Relaxed point defects in NiTi2Al2Cu3 (Pn-3m)

Each is one defect in a periodic cell, named by the atoms that it adds and removes. Nearby atoms may have rearranged, and its site needn't be the most stable one. Unless it was free, the lattice is the bulk crystal's, which may come from another functional.

One Ti vacancy (Al16Cu24Ni8Ti15), relaxed in r2SCAN:
63
Lattice="5.9448 -5.9448 -5.9448 5.9448 5.9448 -5.9448 5.9448 5.9448 5.9448" pbc="T T T"
Ti 10.523 1.362 -7.541
Cu 8.909 0.042 -5.989
Cu 9.005 2.863 -6.042
Cu 11.845 2.965 -5.903
Cu 6.433 -3.521 -5.456
Ti 10.293 4.579 -4.583
Ti 7.428 1.512 -4.461
Al 10.392 1.477 -4.452
Al 7.437 4.346 -4.452
Al 13.382 4.448 -4.468
Al 7.462 -1.408 -4.428
Ti 4.545 4.546 -4.353
Cu 6.433 6.433 -3.521
Cu 11.792 3.061 -3.082
Cu 6.057 -3.014 -3.014
Cu 5.9 0.042 -2.98
Cu 11.931 5.901 -2.98
Cu 8.876 6.057 -3.014
Cu 8.97 0.061 -2.919
Cu 5.848 2.863 -2.884
Ni 8.95 2.935 -2.939
Cu 14.752 5.848 -2.884
Ti 7.306 4.579 -1.596
Al 4.506 -1.542 -1.542
Ti 7.427 -1.497 -1.497
Al 7.437 1.477 -1.497
Al 10.347 4.507 -1.542
Ti 10.393 7.428 -1.497
Al 13.366 7.438 -1.497
Ti 1.591 -1.399 -1.399
Ti 4.348 1.362 -1.366
Ti 10.49 1.592 -1.399
Ti 13.251 4.349 -1.366
Al 4.402 4.403 -1.438
Al 7.462 7.462 -1.408
Cu 8.807 3.061 -0.097
Ni 6.017 -0.015 -0.015
Cu 8.942 -0.036 -0.036
Cu 5.986 2.965 -0.044
Cu 8.909 5.901 0.042
Ni 11.875 6.018 -0.015
Cu 11.853 8.943 -0.036
Cu 2.931 2.931 0.112
Ni 5.93 5.93 0.073
Cu 8.97 8.97 0.061
Cu 2.423 0.489 0.489
Ti 10.523 4.349 1.362
Al 4.537 1.517 1.517
Ti 7.456 1.483 1.483
Al 10.29 1.492 1.492
Ti 4.448 4.448 1.483
Al 7.421 4.448 1.493
Ti 7.428 7.428 1.512
Al 10.392 7.438 1.477
Cu 9.005 5.848 2.863
Ni 8.95 8.951 2.935
Ni 2.965 2.966 2.966
Cu 6.005 3.026 3.026
Ni 8.88 3.006 3.006
Cu 5.908 5.909 2.998
Al 7.437 7.437 4.346
Al 4.447 4.447 4.447
Ni 5.889 5.89 5.89

One Ni vacancy (Al16Cu24Ni7Ti16), relaxed in r2SCAN:
63
Lattice="5.9448 -5.9448 -5.9448 5.9448 5.9448 -5.9448 5.9448 5.9448 5.9448" pbc="T T T"
Cu 8.913 -0.036 -8.913
Ti 7.434 -1.504 -7.434
Al 7.431 1.478 -7.431
Ti 10.401 1.489 -7.449
Cu 8.922 2.968 -5.981
Cu 5.945 -2.959 -5.945
Ni 5.945 0 -5.945
Cu 8.917 0 -5.945
Cu 5.945 2.959 -5.945
Cu 11.89 2.972 -5.945
Ti 4.456 -1.504 -4.456
Al 7.431 -1.478 -4.459
Al 4.459 1.478 -4.459
Ti 7.434 1.504 -4.456
Al 10.403 1.486 -4.467
Ti 4.516 4.516 -4.516
Ti 10.385 4.456 -4.456
Al 13.367 4.459 -4.459
Al 4.445 -4.445 -4.445
Al 7.445 4.445 -4.445
Cu 5.981 -2.968 -2.968
Cu 2.977 -0.036 -2.977
Cu 5.945 0 -2.972
Cu 8.913 0.036 -2.977
Ni 3.002 3.002 -3.002
Cu 5.909 2.968 -2.968
Cu 11.854 2.977 -2.977
Cu 5.945 5.945 -2.959
Cu 11.89 5.945 -2.972
Cu 8.922 5.981 -2.968
Ni 2.943 -2.943 -2.943
Ni 8.946 2.943 -2.943
Al 4.467 -1.486 -1.486
Ti 7.449 -1.489 -1.489
Al 1.5 1.5 -1.5
Ti 4.44 1.489 -1.489
Al 7.422 1.486 -1.486
Al 4.459 4.459 -1.478
Ti 7.434 4.456 -1.504
Al 10.403 4.467 -1.486
Al 7.431 7.431 -1.478
Ti 10.401 7.449 -1.489
Ti 1.429 -1.429 -1.429
Ti 10.461 1.429 -1.429
Cu 2.986 0 0
Ni 5.945 0 0
Cu 8.903 0 0
Cu 2.977 2.977 0.036
Cu 5.945 2.972 0
Cu 8.913 2.977 -0.036
Ni 5.945 5.945 0
Cu 8.917 5.945 0
Cu 8.913 8.913 0.036
Ti 1.429 1.429 1.429
Al 4.467 1.486 1.486
Ti 7.449 1.489 1.489
Ti 4.456 4.456 1.504
Al 7.431 4.459 1.478
Ti 7.434 7.434 1.504
Ni 2.943 2.943 2.943
Cu 5.981 2.968 2.968
Cu 5.945 5.945 2.959
Al 4.445 4.445 4.445

One Cu vacancy (Al16Cu23Ni8Ti16), relaxed in r2SCAN:
63
Lattice="5.9448 -5.9448 -5.9448 5.9448 5.9448 -5.9448 5.9448 5.9448 5.9448" pbc="T T T"
Cu 8.918 0 -8.881
Ti 10.487 1.587 -7.531
Ti 7.435 -1.484 -7.416
Cu 8.98 0.052 -5.997
Ni 11.844 -0.014 -5.931
Cu 8.918 2.937 -5.945
Cu 5.945 2.972 -5.944
Cu 11.89 2.972 -5.93
Cu 14.861 3.008 -5.945
Al 7.441 -1.467 -4.478
Ti 10.384 -1.485 -4.46
Al 4.461 1.493 -4.458
Ti 7.435 1.471 -4.46
Al 10.406 1.487 -4.451
Al 7.428 4.451 -4.458
Ti 10.399 4.46 -4.473
Al 13.373 4.458 -4.451
Ti 16.344 4.473 -4.46
Ti 7.348 -4.358 -4.358
Ti 4.542 -1.587 -4.358
Cu 5.945 0.015 -2.972
Ni 2.972 2.972 -2.972
Cu 5.945 2.972 -2.972
Ni 8.917 2.972 -2.972
Cu 11.89 2.972 -2.972
Cu 5.945 5.93 -2.972
Cu 8.916 5.945 -3.008
Cu 11.89 5.944 -2.972
Cu 8.916 0 -2.937
Ti 7.348 -1.587 -1.587
Ti 1.505 -1.485 -1.485
Al 4.449 -1.467 -1.467
Ti 4.455 1.471 -1.484
Al 7.428 1.493 -1.487
Ti 10.399 1.484 -1.471
Al 13.373 1.487 -1.493
Al 4.461 4.451 -1.487
Ti 7.435 4.473 -1.484
Al 10.406 4.458 -1.493
Al 7.441 7.411 -1.467
Ti 10.384 7.43 -1.485
Al 13.369 7.429 -1.484
Cu 8.854 -0.052 -0.052
Ni 0.046 -0.014 -0.014
Ni 5.991 0.014 0.014
Cu 2.971 2.937 0
Cu 5.945 2.972 -0.001
Cu 8.918 3.008 0
Cu 11.89 2.972 -0.015
Ni 11.844 5.958 -0.014
Cu 2.909 0.052 0.052
Cu 8.98 5.893 0.052
Al 4.466 1.484 1.484
Ti 7.45 1.485 1.485
Al 10.393 1.467 1.467
Al 7.424 4.46 1.484
Ti 7.435 7.429 1.471
Cu 8.918 5.945 2.937
Ni 3.002 2.972 2.972
Cu 5.945 2.972 2.972
Ni 8.888 2.972 2.972
Cu 5.945 5.945 2.972
Al 4.466 4.46 4.46

One Al vacancy (Al15Cu24Ni8Ti16), relaxed in r2SCAN:
63
Lattice="5.9448 -5.9448 -5.9448 5.9448 5.9448 -5.9448 5.9448 5.9448 5.9448" pbc="T T T"
Cu 8.924 -0.011 -8.899
Al 10.398 -1.483 -7.412
Al 7.435 1.486 -7.417
Ti 10.402 1.491 -7.44
Al 13.364 1.476 -7.426
Cu 11.893 2.993 -5.99
Cu 8.921 -2.959 -5.935
Cu 8.922 -0.007 -5.927
Ni 11.879 -0.005 -5.936
Cu 5.932 2.983 -5.899
Cu 8.907 2.983 -5.948
Ti 16.251 4.582 -4.618
Ti 4.457 -1.495 -4.453
Al 7.42 -1.482 -4.468
Al 4.452 1.479 -4.452
Al 10.397 1.492 -4.466
Ti 10.419 4.459 -4.45
Al 4.469 -4.424 -4.424
Ti 7.411 -4.445 -4.444
Ti 7.416 1.496 -4.441
Ti 13.361 1.504 -4.449
Al 13.354 4.436 -4.431
Al 7.441 4.459 -4.448
Ni 8.836 -2.996 -2.996
Cu 2.963 -0.004 -2.962
Cu 5.948 -0.045 -2.951
Cu 8.912 0.001 -3.001
Cu 11.877 0.045 -2.962
Ni 3.02 2.978 -2.963
Ni 8.964 2.981 -2.967
Cu 5.857 3.05 -3.038
Cu 5.924 5.897 -2.983
Cu 8.921 5.954 -2.959
Cu 11.885 5.994 -2.965
Cu 6.009 -2.896 -2.896
Cu 11.802 2.906 -2.894
Al 4.437 -1.482 -1.481
Al 1.496 1.496 -1.486
Ti 4.474 1.494 -1.485
Al 7.409 1.514 -1.509
Ti 7.42 4.447 -1.484
Al 10.398 4.477 -1.482
Ti 13.365 4.46 -1.498
Ti 10.403 7.496 -1.495
Ti 7.561 -1.379 -1.378
Ti 10.306 1.327 -1.362
Ni 0.06 0.039 0.039
Cu 2.958 -0.001 -0.001
Ni 5.91 -0.006 -0.006
Cu 8.924 2.991 -0.011
Cu 11.869 2.961 -0.047
Cu 8.922 5.963 -0.006
Ni 11.879 5.954 -0.004
Cu 8.912 8.889 0.001
Cu 5.94 2.98 0.05
Ti 7.527 1.374 1.374
Al 4.448 1.488 1.488
Al 7.435 4.472 1.487
Ti 4.459 4.449 1.552
Cu 6.042 2.895 2.896
Ni 8.87 2.994 2.995
Cu 4.505 4.41 4.41
Ti 7.366 4.464 4.465
